Relaxed crystal structures

Mn2RhPt2 (I4/mmm), relaxed in r2SCAN:
{"group": "I4/mmm", "cell": {"a": 2.778, "c": 18.649}, "sites": [["Rh", "2a", 0, 0, 0], ["Mn", "4e", 0, 0, 0.4039], ["Pt", "4e", 0, 0, 0.1943]]}
